Relaxed crystal structures

In4SnSe4 (Pa-3), relaxed in HSE06+D3:
{"group": "Pa-3", "cell": {"a": 12.588}, "sites": [["In", "8c", 0.2256, 0.2256, 0.2256], ["In", "24d", 0.0307, 0.5686, 0.7265], ["Sn", "8c", 0.0978, 0.0978, 0.0978], ["Se", "8c", 0.4271, 0.4271, 0.4271], ["Se", "24d", 0.0691, 0.7325, 0.1762]]}

In4SnSe4 (Pa-3), relaxed in r2SCAN:
{"group": "Pa-3", "cell": {"a": 12.911}, "sites": [["In", "8c", 0.2247, 0.2247, 0.2247], ["In", "24d", 0.0342, 0.5676, 0.7254], ["Sn", "8c", 0.0989, 0.0989, 0.0989], ["Se", "8c", 0.424, 0.424, 0.424], ["Se", "24d", 0.0752, 0.7393, 0.1704]]}
